Relaxed point defects in TlPb3HfNb3O13 (R3)

Each is one defect in a periodic cell, named by the atoms that it adds and removes. Nearby atoms may have rearranged, and its site needn't be the most stable one. Unless it was free, the lattice is the bulk crystal's, which may come from another functional.

Pb in place of one O atom (Hf4Nb12O51Pb13Tl4, charge +4), loosely relaxed in r2SCAN:
84
Lattice="0 8.8149 6.1092 7.6339 -4.4074 6.1092 7.6339 4.4074 -6.1092" pbc="T T T"
Pb 9.494 5.405 -3.131
Pb 5.919 5.638 -2.98
O 5.264 3.071 -2.005
O 10.047 3.207 -1.993
O 7.564 7.126 -1.951
O 7.636 2.796 -0.517
O 6.206 5.269 -0.508
O 9.086 5.272 -0.455
Nb 9.497 3.266 -0.143
Nb 5.739 3.434 -0.145
Tl 3.861 6.608 0.017
Nb 7.775 6.645 -0.029
Nb 5.683 9.806 -0.017
Tl 7.611 0.015 0.053
Nb 13.194 2.994 0.094
Nb 2.015 3.21 0.069
O 5.194 1.418 0.262
O 10.064 1.429 0.261
O 3.831 3.863 0.33
O 12.884 1.215 0.407
O 2.377 1.403 0.385
O 11.474 3.816 0.429
O 6.245 8.011 0.387
O 9.088 8.009 0.356
O 7.643 10.457 0.386
O 11.286 -0.476 1.776
O 3.765 -0.38 1.844
O 6.14 3.491 1.814
O 9.166 3.544 1.857
O 13.733 3.478 1.918
O 1.534 3.633 1.92
O 7.591 6.103 1.878
O 10.036 10.165 1.861
O 5.304 10.265 1.873
Pb 9.944 1.298 2.615
Pb 5.385 1.39 2.65
Pb 11.391 4.466 2.91
Pb 9.621 7.985 2.866
Pb 7.404 10.984 2.923
Hf 3.898 -2.098 2.984
Hf 11.353 -2.133 2.985
Hf 7.606 4.335 2.975
Pb 3.576 4.486 3.046
Pb 13.4 7.434 2.971
Pb 5.894 7.559 2.952
Pb 2.162 7.736 3.077
O 3.578 2.307 3.598
O 11.647 2.334 3.582
O 7.655 8.835 3.589
Pb 7.704 -0.116 3.954
O 1.477 5.275 4.129
O 6.192 5.319 4.111
O 3.652 9.364 4.13
O 11.438 9.403 4.127
O 9.88 -1.265 4.174
O 7.381 2.63 4.222
O 9.146 4.987 4.186
O 13.83 5.348 4.163
O 5.316 -1.206 4.255
O 9.967 7.436 5.481
O 3.804 4.948 5.595
O 2.378 7.449 5.618
O 12.847 7.419 5.583
O 5.249 7.468 5.582
O 8.935 0.877 5.69
O 11.468 4.978 5.667
O 7.57 -1.458 5.786
Nb 11.455 8.658 5.918
Nb 5.627 5.429 5.98
Nb 9.55 5.592 5.957
Nb 3.929 8.798 5.976
Tl 3.81 2.203 6.08
Nb 7.834 2.44 6.116
Nb 1.839 5.63 6.064
Tl 0.031 8.765 6.069
O 7.672 5.989 6.398
O 6.228 3.652 6.471
O 9.168 3.6 6.608
O 7.286 1.589 7.788
O 5.36 5.882 7.922
O 9.921 5.723 7.953
Pb 7.62 6.076 8.721
Hf 7.6 0.014 9.11
O 7.703 4.052 9.611

Pb in place of one O atom (Hf4Nb12O51Pb13Tl4, charge -2), loosely relaxed in r2SCAN:
84
Lattice="0 8.8149 6.1092 7.6339 -4.4074 6.1092 7.6339 4.4074 -6.1092" pbc="T T T"
Tl 7.623 4.411 -5.531
O 5.356 2.98 -1.995
O 9.993 3.138 -2.003
O 7.552 7.091 -1.999
O 7.638 2.763 -0.472
O 6.209 5.223 -0.461
O 9.059 5.242 -0.473
Nb 9.474 3.195 -0.103
Nb 5.662 3.424 -0.096
Nb 7.769 6.62 -0.099
O 5.248 1.385 0.349
O 10.028 1.4 0.309
O 3.83 3.846 0.316
O 11.445 3.84 0.339
O 6.217 7.986 0.337
O 9.056 7.981 0.33
O 2.39 1.402 0.352
O 12.865 1.361 0.363
O 7.652 10.451 0.351
O 6.169 3.49 1.842
O 9.148 3.596 1.836
O 7.564 6.123 1.837
O 11.324 -0.456 1.855
O 3.754 -0.417 1.891
O 13.759 3.455 1.887
O 1.568 3.632 1.858
O 9.991 10.04 1.864
O 5.386 10.192 1.88
Pb 2.419 7.808 2.718
Pb 7.317 -1.84 2.773
Pb 13.19 7.266 2.788
Pb 9.616 0.94 2.873
Pb 5.78 1.307 2.901
Pb 13.394 1.279 2.948
Pb 3.636 4.418 2.886
Pb 11.236 4.351 2.89
Pb 5.881 7.549 2.909
Pb 9.658 7.875 2.878
Pb 2.049 0.996 2.959
Hf 7.63 4.407 2.967
Pb 7.465 10.944 2.962
O 11.361 2.187 3.521
O 3.849 2.292 3.533
O 7.691 8.733 3.531
O 10.016 -1.271 4.119
O 7.508 2.701 4.112
O 9.169 5.14 4.117
O 1.525 5.176 4.122
O 6.211 5.361 4.108
O 11.357 9.314 4.119
O 5.3 -1.462 4.162
O 13.863 5.307 4.153
O 3.734 9.352 4.15
O 6.153 0.818 5.582
O 9.05 0.837 5.623
O 11.475 4.934 5.593
O 3.828 4.964 5.62
O 10.005 7.43 5.621
O 5.256 7.478 5.589
O 7.628 -1.583 5.73
O 12.819 7.399 5.721
O 2.448 7.41 5.755
Nb 9.473 -1.224 6.005
Nb 5.659 -0.967 6.031
Nb 7.764 2.203 6.003
Tl 11.468 2.177 6.029
Nb 5.655 5.399 6.007
Nb 13.283 5.381 6.033
Nb 1.838 5.639 6.004
Nb 9.485 5.633 5.997
Nb 3.966 8.822 6.027
Nb 11.595 8.823 6.002
Tl 3.797 2.207 6.062
Tl 7.65 8.836 6.06
O 6.196 3.611 6.426
O 9.045 3.557 6.443
O 7.662 6.05 6.425
O 7.424 1.622 7.868
O 10.143 5.622 7.874
O 5.317 5.958 7.875
Hf 7.642 -0.012 9.071
Hf 3.796 6.622 9.066
Hf 11.463 6.633 9.071
Pb 7.672 4.375 10.001

Pb in place of one O atom (Hf4Nb12O51Pb13Tl4, charge +3, atomic moments summing to 0.5 μB), loosely relaxed in r2SCAN:
84
Lattice="0 8.8149 6.1092 7.6339 -4.4074 6.1092 7.6339 4.4074 -6.1092" pbc="T T T"
Pb 7.435 2.286 -3.161
Pb 9.601 5.27 -3.107
O 5.31 2.923 -2.005
O 9.991 3.127 -1.989
O 7.542 7.169 -2.037
O 6.176 5.256 -0.567
O 9.054 5.253 -0.56
O 7.612 2.775 -0.489
Nb 5.669 3.451 -0.174
Nb 7.756 6.604 -0.185
Nb 11.558 0.05 -0.052
Nb 9.456 3.19 -0.086
Tl 7.581 0.018 0
Nb 3.892 0.15 0.003
Tl 11.433 6.656 0.028
Nb 9.326 9.972 0.022
O 2.326 1.431 0.345
O 10.014 1.397 0.305
O 12.855 1.396 0.34
O 3.808 3.83 0.261
O 11.426 3.847 0.327
O 6.205 8.048 0.253
O 9.026 7.99 0.298
O 5.231 1.414 0.383
O 7.556 10.497 0.398
O 11.336 -0.509 1.819
O 6.07 3.492 1.835
O 13.793 3.525 1.842
O 9.121 3.644 1.821
O 1.511 3.689 1.786
O 7.528 6.156 1.766
O 5.32 10.175 1.839
O 3.705 -0.436 1.888
O 9.96 10.066 1.89
Pb 3.743 4.004 2.646
Pb 6.099 7.792 2.664
Pb 7.253 -2.097 2.926
Pb 5.82 1.193 2.922
Pb 13.417 1.365 2.93
Pb 11.186 4.356 2.903
Hf 7.555 4.459 2.922
Pb 9.66 0.93 2.955
Pb 9.684 7.927 3.004
Pb 13.255 7.528 3.063
O 3.824 1.991 3.598
O 11.426 2.21 3.589
O 7.766 8.964 3.588
Pb 3.525 6.794 3.888
O 5.327 -1.411 4.117
O 9.982 -1.27 4.089
O 7.486 2.733 4.077
O 9.093 5.193 4.085
O 6.147 5.387 4.097
O 13.802 5.416 4.088
O 11.404 9.299 4.1
O 1.463 5.292 4.164
O 3.614 9.323 4.171
O 9.014 0.864 5.548
O 9.958 7.493 5.546
O 7.592 -1.633 5.587
O 6.15 0.845 5.617
O 11.397 4.984 5.581
O 3.786 5.082 5.601
O 5.093 7.485 5.603
O 12.845 7.468 5.577
O 2.322 7.418 5.729
Nb 7.67 2.187 5.92
Nb 9.439 5.702 5.926
Nb 9.409 -1.18 5.966
Nb 5.681 5.403 6.002
Nb 13.211 5.43 5.976
Nb 5.618 -0.971 6.052
Tl 11.377 2.24 6.161
O 6.153 3.617 6.39
O 8.948 3.619 6.441
O 7.607 6.092 6.411
O 7.511 1.818 7.93
O 9.947 5.694 7.882
O 5.358 5.867 7.956
Pb 8.849 3.797 8.696
Hf 7.66 0.091 9.058
Hf 3.794 6.619 9.078
Hf 11.393 6.55 9.073
Tl 7.65 4.429 12.082

Pb in place of one O atom (Hf4Nb12O51Pb13Tl4, charge +5, atomic moments summing to 0.9 μB), loosely relaxed in r2SCAN:
84
Lattice="0 8.8149 6.1092 7.6339 -4.4074 6.1092 7.6339 4.4074 -6.1092" pbc="T T T"
Pb 5.897 5.63 -2.979
O 5.247 3.081 -1.994
O 10.052 3.191 -1.996
O 7.558 7.13 -1.935
O 7.635 2.807 -0.519
O 6.194 5.269 -0.503
O 9.086 5.271 -0.435
Nb 9.5 3.291 -0.168
Nb 5.746 3.434 -0.151
Tl 7.609 0.011 -0.005
Tl 3.842 6.602 0.008
Nb 7.764 6.655 -0.025
Nb 5.695 9.814 -0.013
Nb 13.188 2.998 0.107
Nb 2.034 3.211 0.093
O 5.194 1.416 0.271
O 10.056 1.432 0.26
O 3.828 3.87 0.34
O 12.88 1.219 0.424
O 2.379 1.398 0.402
O 11.465 3.826 0.43
O 6.242 8.015 0.4
O 9.077 8.015 0.37
O 7.645 10.46 0.402
O 11.248 -0.463 1.79
O 6.134 3.461 1.825
O 3.798 -0.358 1.87
O 9.173 3.505 1.879
O 13.722 3.476 1.934
O 1.543 3.622 1.941
O 7.574 6.085 1.877
O 10.065 10.171 1.858
O 5.29 10.282 1.874
Pb 9.897 1.293 2.552
Pb 5.438 1.362 2.615
Pb 11.367 4.452 2.885
Pb 5.89 7.554 2.934
Pb 9.63 7.995 2.868
Pb 7.396 10.99 2.915
Hf 3.924 -2.098 2.987
Hf 11.343 -2.124 2.985
Pb 1.906 0.992 2.953
Hf 7.596 4.318 2.974
Pb 3.608 4.471 3.049
Pb 13.404 7.458 2.969
Pb 2.156 7.759 3.064
O 11.57 2.295 3.533
O 3.672 2.263 3.572
O 7.649 8.837 3.578
Pb 7.726 -0.147 3.992
O 1.481 5.277 4.141
O 6.185 5.301 4.118
O 3.668 9.369 4.133
O 11.446 9.409 4.139
O 9.862 -1.287 4.19
O 7.379 2.624 4.227
O 9.137 5 4.173
O 13.841 5.358 4.18
O 5.328 -1.188 4.263
O 9.976 7.429 5.483
O 3.805 4.946 5.597
O 12.847 7.424 5.593
O 2.379 7.459 5.63
O 5.244 7.458 5.593
O 8.905 0.861 5.676
O 11.467 4.974 5.675
O 7.56 -1.449 5.79
Nb 9.572 5.576 5.93
Nb 11.457 8.662 5.919
Nb 5.625 5.426 5.971
Nb 3.922 8.793 5.966
Tl 3.814 2.207 6.093
Nb 7.817 2.445 6.124
Nb 1.839 5.631 6.067
Tl 0.026 8.787 6.069
O 7.678 5.986 6.384
O 6.217 3.644 6.479
O 9.171 3.593 6.599
O 7.301 1.599 7.809
O 5.394 5.884 7.94
O 9.89 5.718 7.97
Pb 7.625 6.101 8.648
Hf 7.601 0.015 9.122
O 7.705 4.135 9.586

Pb in place of one O atom (Hf4Nb12O51Pb13Tl4, charge -1, atomic moments summing to 0.6 μB), loosely relaxed in r2SCAN:
84
Lattice="0 8.8149 6.1092 7.6339 -4.4074 6.1092 7.6339 4.4074 -6.1092" pbc="T T T"
Tl 7.591 4.422 -5.687
O 5.362 2.981 -1.991
O 9.998 3.145 -1.996
O 7.537 7.087 -1.991
O 7.637 2.76 -0.471
O 6.2 5.226 -0.46
O 9.06 5.241 -0.469
Nb 9.47 3.195 -0.099
Nb 5.661 3.426 -0.091
Nb 7.773 6.619 -0.091
Tl 7.651 0.028 -0.035
O 2.374 1.398 0.329
O 10.029 1.399 0.307
O 12.872 1.351 0.344
O 3.826 3.842 0.311
O 9.05 7.987 0.325
O 7.654 10.468 0.328
O 5.242 1.388 0.358
O 11.442 3.839 0.354
O 6.218 7.986 0.354
O 11.333 -0.454 1.846
O 3.728 -0.422 1.882
O 13.771 3.432 1.883
O 6.158 3.493 1.856
O 1.562 3.617 1.851
O 9.148 3.58 1.851
O 7.573 6.127 1.85
O 9.986 10.054 1.852
O 5.403 10.213 1.878
Pb 2.532 7.795 2.728
Pb 7.283 -1.745 2.824
Pb 13.13 7.18 2.841
Pb 9.641 0.947 2.865
Pb 2.037 0.977 2.938
Pb 5.773 1.329 2.919
Pb 13.41 1.281 2.942
Pb 11.215 4.332 2.907
Pb 3.618 4.39 2.887
Pb 5.918 7.547 2.934
Pb 9.65 7.898 2.881
Pb 7.464 10.966 2.947
Hf 7.628 4.405 2.982
O 3.79 2.249 3.544
O 11.421 2.156 3.524
O 7.7 8.809 3.552
O 10.013 -1.263 4.106
O 7.492 2.704 4.134
O 9.173 5.118 4.137
O 1.536 5.167 4.111
O 6.227 5.372 4.134
O 11.343 9.308 4.107
O 3.751 9.356 4.146
O 5.289 -1.454 4.164
O 13.861 5.296 4.154
O 6.145 0.817 5.59
O 9.043 0.837 5.633
O 11.482 4.93 5.596
O 3.833 4.973 5.634
O 10.004 7.425 5.623
O 5.252 7.48 5.608
O 7.622 -1.598 5.695
O 2.421 7.43 5.704
O 12.831 7.405 5.688
Nb 9.466 -1.221 5.993
Nb 5.648 -0.961 6.041
Nb 7.763 2.207 6.023
Tl 11.48 2.157 6.029
Nb 5.66 5.397 6.028
Nb 13.282 5.371 6.043
Nb 1.842 5.649 5.991
Nb 9.483 5.63 6.013
Nb 3.967 8.826 6.03
Nb 11.59 8.818 5.992
Tl 3.788 2.212 6.072
O 9.047 3.55 6.475
O 6.195 3.615 6.454
O 7.671 6.05 6.458
O 7.393 1.616 7.881
O 10.173 5.602 7.879
O 5.344 5.971 7.904
Hf 7.646 -0.022 9.075
Hf 3.791 6.622 9.067
Hf 11.469 6.644 9.074
Pb 7.705 4.386 9.782

Pb in place of one Hf atom (Hf3Nb12O52Pb13Tl4, charge -2), loosely relaxed in r2SCAN:
84
Lattice="0 8.8149 6.1092 7.6339 -4.4074 6.1092 7.6339 4.4074 -6.1092" pbc="T T T"
O 5.333 3 -1.963
O 10.008 3.112 -1.968
O 7.589 7.101 -1.967
O 7.629 2.807 -0.201
O 6.258 5.208 -0.154
O 9.023 5.204 -0.196
Nb 9.52 3.18 -0.074
Nb 5.615 3.386 -0.061
Nb 7.751 6.667 -0.074
Tl 7.63 0.036 0.083
Tl 3.862 6.597 0.086
Tl 11.423 6.577 0.091
O 5.252 1.329 0.213
O 10.002 1.303 0.203
O 3.763 3.909 0.206
O 11.497 3.877 0.193
O 6.175 8.024 0.176
O 9.143 8.003 0.247
O 2.404 1.409 0.374
O 12.85 1.375 0.384
O 7.652 10.444 0.373
O 3.705 -0.431 1.868
O 11.46 -0.402 1.893
O 5.628 3.233 1.934
O 9.66 3.258 1.919
O 13.787 3.427 1.87
O 1.548 3.523 1.88
O 7.605 6.724 1.928
O 9.915 10.117 1.883
O 5.393 10.238 1.859
Pb 7.63 4.41 2.683
Pb 1.999 0.998 2.824
Pb 13.378 1.215 2.791
Pb 9.465 7.859 2.847
Pb 7.481 10.979 2.837
Pb 9.699 1.081 2.883
Pb 3.702 4.27 2.899
Pb 5.719 1.201 2.994
Pb 11.374 4.35 2.992
Pb 5.804 7.651 3.017
O 3.728 2.12 3.707
O 11.557 2.164 3.703
O 7.607 8.918 3.7
O 5.356 -1.48 4.107
O 9.978 -1.368 4.105
O 7.532 2.479 4.091
O 1.456 5.233 4.123
O 9.358 5.267 4.095
O 13.864 5.371 4.098
O 6.044 5.484 4.096
O 3.691 9.335 4.11
O 11.471 9.33 4.102
O 7.637 -1.674 5.619
O 2.364 7.445 5.619
O 5.227 7.473 5.642
O 12.902 7.457 5.597
O 6.188 0.798 5.667
O 9.07 0.81 5.686
O 3.802 4.964 5.674
O 11.485 4.961 5.661
O 10.044 7.444 5.728
Nb 9.473 -1.189 5.963
Nb 5.668 -1.013 5.991
Nb 7.756 2.21 5.958
Nb 5.668 5.397 5.959
Nb 13.31 5.422 5.994
Nb 1.864 5.616 5.97
Nb 9.478 5.605 5.957
Nb 3.923 8.828 5.993
Nb 11.554 8.807 5.953
O 6.228 3.597 6.374
O 9.047 3.587 6.407
O 7.642 6.032 6.387
O 7.529 1.716 7.94
O 5.359 5.867 7.924
O 10.012 5.655 7.952
Hf 7.645 -0.016 9.047
Pb 5.865 3.117 9.005
Pb 9.626 3.521 8.972
Hf 3.799 6.61 9.045
Pb 7.421 6.569 8.978
Hf 11.453 6.64 9.047
O 7.637 4.4 9.645
Tl 7.635 4.408 12.174

Pb in place of one Hf atom (Hf3Nb12O52Pb13Tl4, charge -1, atomic moments summing to 0.9 μB), loosely relaxed in r2SCAN:
84
Lattice="0 8.8149 6.1092 7.6339 -4.4074 6.1092 7.6339 4.4074 -6.1092" pbc="T T T"
O 5.328 2.994 -1.963
O 10.012 3.106 -1.969
O 7.587 7.11 -1.968
O 7.63 2.789 -0.302
O 6.24 5.217 -0.257
O 9.038 5.214 -0.298
Nb 9.5 3.194 -0.106
Nb 5.643 3.394 -0.09
Nb 7.749 6.636 -0.104
Tl 7.628 0.004 0.019
Tl 3.833 6.611 0.019
Tl 11.447 6.596 0.022
O 5.237 1.356 0.295
O 10.027 1.353 0.292
O 11.479 3.849 0.276
O 3.793 3.863 0.288
O 6.199 8.016 0.263
O 9.085 8.004 0.314
O 2.39 1.399 0.358
O 12.866 1.366 0.372
O 7.65 10.46 0.357
O 3.695 -0.444 1.86
O 11.463 -0.404 1.894
O 5.841 3.342 1.937
O 9.451 3.391 1.924
O 13.806 3.426 1.86
O 1.548 3.514 1.883
O 7.609 6.494 1.933
O 9.912 10.117 1.882
O 5.391 10.249 1.853
Pb 2.003 1.035 2.808
Pb 9.661 1.076 2.816
Pb 13.357 1.211 2.784
Pb 3.708 4.311 2.832
Pb 9.499 7.834 2.794
Pb 7.504 10.963 2.826
Pb 5.752 1.218 2.935
Pb 7.632 4.41 2.876
Pb 11.337 4.372 2.932
Pb 5.804 7.618 2.959
O 3.784 2.165 3.601
O 11.496 2.192 3.596
O 7.617 8.855 3.601
O 5.337 -1.465 4.118
O 10.003 -1.329 4.116
O 7.547 2.493 4.103
O 1.485 5.199 4.126
O 9.343 5.26 4.113
O 13.859 5.344 4.112
O 6.049 5.472 4.107
O 3.716 9.34 4.121
O 11.419 9.335 4.119
O 7.637 -1.668 5.601
O 2.366 7.444 5.606
O 12.894 7.453 5.583
O 6.183 0.803 5.678
O 9.073 0.811 5.727
O 3.801 4.959 5.71
O 11.482 4.957 5.678
O 5.233 7.472 5.658
O 10.035 7.45 5.761
Nb 9.472 -1.198 5.965
Nb 5.663 -1.003 5.999
Nb 7.764 2.201 6
Nb 5.653 5.394 5.999
Nb 13.307 5.405 6.004
Nb 1.856 5.622 5.972
Nb 9.484 5.619 6
Nb 3.935 8.827 6
Nb 11.566 8.808 5.959
O 6.227 3.601 6.372
O 9.041 3.585 6.413
O 7.645 6.028 6.392
O 7.527 1.731 7.966
O 10.002 5.651 7.976
O 5.368 5.852 7.951
Pb 9.631 3.513 9.015
Hf 3.795 6.613 9.046
Pb 7.416 6.571 9.026
Hf 7.646 -0.019 9.05
Pb 5.856 3.115 9.056
Hf 11.458 6.641 9.05
O 7.638 4.397 9.676
Tl 7.637 4.408 12.208

Pb in place of one Nb atom (Hf4Nb11O52Pb13Tl4, charge -3), loosely relaxed in r2SCAN:
84
Lattice="0 8.8149 6.1092 7.6339 -4.4074 6.1092 7.6339 4.4074 -6.1092" pbc="T T T"
O 5.367 2.967 -1.99
O 10.024 3.141 -1.993
O 7.775 7.083 -1.983
O 9.058 5.239 -0.452
O 6.19 5.256 -0.477
O 7.637 2.789 -0.419
Nb 9.628 3.218 -0.053
Nb 5.78 3.391 -0.105
Nb 7.779 6.609 -0.131
Tl 7.657 0.022 0.029
Tl 11.458 6.592 0.043
Tl 7.632 13.199 0.01
O 5.261 1.367 0.244
O 10.026 1.373 0.305
O 6.2 7.994 0.267
O 3.855 3.81 0.372
O 9.033 7.999 0.387
O 7.661 10.437 0.413
O 12.88 1.23 0.488
O 2.486 1.4 0.467
O 11.335 3.917 0.46
O 3.687 -0.487 1.817
O 1.394 3.603 1.764
O 11.311 -0.475 1.862
O 6.082 3.547 1.886
O 9.117 3.585 1.85
O 7.569 6.213 1.88
O 9.991 10.075 1.869
O 5.388 10.194 1.89
O 13.496 3.45 2.516
Pb 3.699 4.243 2.802
Pb 9.603 7.891 2.837
Pb 1.968 0.906 2.906
Pb 9.555 0.908 2.936
Pb 13.299 1.231 2.944
Pb 11.334 4.293 2.877
Hf 7.631 4.424 2.933
Pb 5.883 7.539 2.896
Pb 7.467 10.96 2.895
Hf 15.22 4.409 3.011
Pb 5.762 1.105 3.052
O 3.745 2.116 3.545
O 11.292 2.104 3.626
O 7.64 8.798 3.556
O 5.405 -1.263 3.882
O 10.206 -1.106 4.134
O 7.774 2.761 4.062
O 1.485 5.174 4.144
O 6.163 5.339 4.093
O 9.089 5.255 4.129
O 11.417 9.342 4.133
O 3.626 9.351 4.139
O 13.942 5.511 4.203
O 7.997 -2.043 5.258
O 6.023 1.323 5.312
O 8.913 0.755 5.627
O 3.814 4.969 5.646
O 2.355 7.438 5.619
O 5.237 7.463 5.608
O 11.462 4.948 5.662
O 10.019 7.419 5.669
O 12.867 7.424 5.68
Nb 7.682 2.219 5.931
Nb 9.559 -1.243 5.987
Nb 5.65 5.44 6.001
Nb 13.291 5.41 6.023
Nb 1.858 5.629 6.005
Nb 9.446 5.609 5.985
Nb 3.949 8.848 6.02
Nb 11.58 8.811 6.016
Pb 5.957 -0.937 6.127
Tl 11.401 2.189 6.123
O 7.63 6.088 6.383
O 9.025 3.593 6.461
O 6.261 3.691 6.477
O 7.382 1.624 7.864
O 5.345 5.782 7.945
O 9.968 5.669 7.991
Pb 5.848 3.153 8.962
Pb 9.621 3.547 8.991
Pb 7.446 6.594 9.038
Hf 3.859 6.635 9.098
Hf 11.458 6.634 9.064
O 7.611 4.359 9.634

Pb in place of one Nb atom (Hf4Nb11O52Pb13Tl4, charge -1), loosely relaxed in r2SCAN:
84
Lattice="0 8.8149 6.1092 7.6339 -4.4074 6.1092 7.6339 4.4074 -6.1092" pbc="T T T"
O 5.342 2.969 -1.979
O 10.061 3.143 -1.972
O 7.546 7.123 -1.98
O 6.181 5.24 -0.461
O 9.041 5.248 -0.479
O 7.641 2.781 -0.445
Nb 9.527 3.195 -0.084
Nb 5.708 3.417 -0.089
Nb 7.768 6.619 -0.113
Tl 0.014 -0.002 0.017
Tl 7.624 0.009 0.035
Tl 3.811 6.607 0.008
Tl 11.466 6.591 0.064
O 5.24 1.371 0.293
O 10.023 1.386 0.311
O 6.197 8.004 0.33
O 12.877 1.282 0.401
O 2.418 1.405 0.352
O 3.842 3.835 0.358
O 11.353 3.925 0.443
O 9.034 7.988 0.352
O 7.649 10.453 0.351
O 3.676 -0.473 1.83
O 11.33 -0.469 1.856
O 6.136 3.489 1.875
O 1.531 3.612 1.851
O 9.16 3.58 1.874
O 7.551 6.186 1.869
O 9.978 10.06 1.86
O 5.382 10.226 1.871
O 13.715 3.478 1.996
Pb 11.314 4.332 2.834
Pb 2.054 0.926 2.915
Pb 9.67 0.942 2.893
Pb 13.424 1.275 2.904
Pb 3.652 4.317 2.905
Hf 7.635 4.422 2.945
Pb 5.855 7.55 2.905
Pb 9.586 7.898 2.868
Pb 7.417 10.97 2.898
Pb 5.836 1.234 3.057
O 3.82 2.165 3.605
O 11.445 2.163 3.56
O 7.623 8.809 3.567
O 5.393 -1.361 3.957
O 10.071 -1.228 4.135
O 7.591 2.741 4.116
O 1.526 5.16 4.132
O 9.132 5.2 4.127
O 6.195 5.348 4.112
O 13.866 5.371 4.145
O 3.688 9.321 4.123
O 11.37 9.341 4.132
O 6.144 0.987 5.494
O 7.72 -1.734 5.564
O 3.822 4.97 5.638
O 2.362 7.436 5.635
O 12.867 7.431 5.631
O 5.246 7.455 5.634
O 9.051 0.833 5.661
O 11.457 4.958 5.677
O 10.011 7.424 5.653
Nb 9.53 -1.211 6.016
Pb 5.699 -1.053 6.011
Nb 7.732 2.183 5.988
Nb 5.657 5.399 6.002
Nb 13.288 5.389 6.01
Nb 1.847 5.642 6.005
Nb 9.453 5.594 5.997
Nb 3.963 8.835 6.006
Nb 11.553 8.771 5.992
O 6.218 3.621 6.445
O 7.639 6.059 6.425
O 9.031 3.591 6.455
O 7.506 1.728 7.95
O 9.97 5.667 7.983
O 5.368 5.79 7.957
Pb 5.856 3.162 9.008
Pb 9.609 3.527 8.979
Pb 7.443 6.583 9.023
Hf 7.641 0.013 9.084
Hf 3.828 6.616 9.056
Hf 11.451 6.617 9.071
O 7.629 4.398 9.675

Pb in place of one Nb atom (Hf4Nb11O52Pb13Tl4, charge -2, atomic moments summing to 0.9 μB), relaxed in r2SCAN:
84
Lattice="0 8.8149 6.1092 7.6339 -4.4074 6.1092 7.6339 4.4074 -6.1092" pbc="T T T"
Tl 7.653 4.405 -6.084
O 5.339 2.99 -1.985
O 10.044 3.143 -1.978
O 7.649 7.118 -1.974
O 9.038 5.244 -0.481
O 6.186 5.252 -0.46
O 7.627 2.788 -0.404
Nb 9.57 3.206 -0.061
Nb 5.75 3.401 -0.112
Nb 7.766 6.614 -0.122
Tl 7.642 0.016 0.027
Tl 11.479 6.603 0.045
O 5.248 1.374 0.267
O 10.028 1.38 0.3
O 6.196 7.996 0.307
O 2.441 1.397 0.386
O 3.845 3.821 0.364
O 9.036 7.995 0.371
O 7.65 10.445 0.381
O 12.883 1.222 0.468
O 11.296 3.95 0.473
O 3.663 -0.477 1.815
O 1.46 3.606 1.804
O 11.324 -0.465 1.87
O 6.068 3.554 1.892
O 9.122 3.568 1.876
O 7.571 6.207 1.883
O 9.954 10.078 1.875
O 5.386 10.211 1.88
O 13.607 3.47 2.209
Pb 3.766 4.256 2.811
Pb 9.583 7.882 2.823
Pb 2.021 0.919 2.931
Pb 9.622 0.926 2.934
Pb 13.363 1.24 2.911
Pb 11.332 4.307 2.863
Hf 7.626 4.423 2.942
Pb 5.865 7.545 2.904
Pb 7.466 10.946 2.851
Pb 5.826 1.143 3.08
O 7.636 8.797 3.55
O 3.812 2.126 3.576
O 11.388 2.134 3.598
O 5.396 -1.271 3.86
O 10.111 -1.196 4.123
O 7.659 2.754 4.094
O 1.49 5.188 4.14
O 9.103 5.234 4.131
O 6.163 5.342 4.102
O 3.668 9.328 4.124
O 11.415 9.358 4.139
O 13.882 5.412 4.166
O 7.828 -1.856 5.412
O 6.108 1.129 5.42
O 9.024 0.814 5.636
O 2.361 7.438 5.615
O 12.863 7.417 5.643
O 5.244 7.458 5.629
O 3.813 4.975 5.665
O 11.454 4.951 5.674
O 10.012 7.423 5.674
Nb 9.547 -1.224 6.011
Pb 5.77 -1.018 6.044
Nb 7.73 2.203 5.968
Nb 5.655 5.417 6.011
Nb 13.284 5.395 6.014
Nb 1.855 5.632 5.988
Nb 9.446 5.601 5.994
Nb 3.959 8.842 6.013
Nb 11.561 8.779 5.999
Tl 11.425 2.193 6.129
O 7.63 6.072 6.408
O 6.239 3.65 6.45
O 9.035 3.596 6.452
O 7.461 1.692 7.914
O 9.969 5.661 7.988
O 5.353 5.766 7.959
Pb 5.862 3.169 8.993
Pb 9.632 3.531 9.01
Hf 7.622 0.012 9.094
Hf 3.831 6.623 9.061
Pb 7.468 6.594 9.057
Hf 11.452 6.625 9.062
O 7.634 4.385 9.68
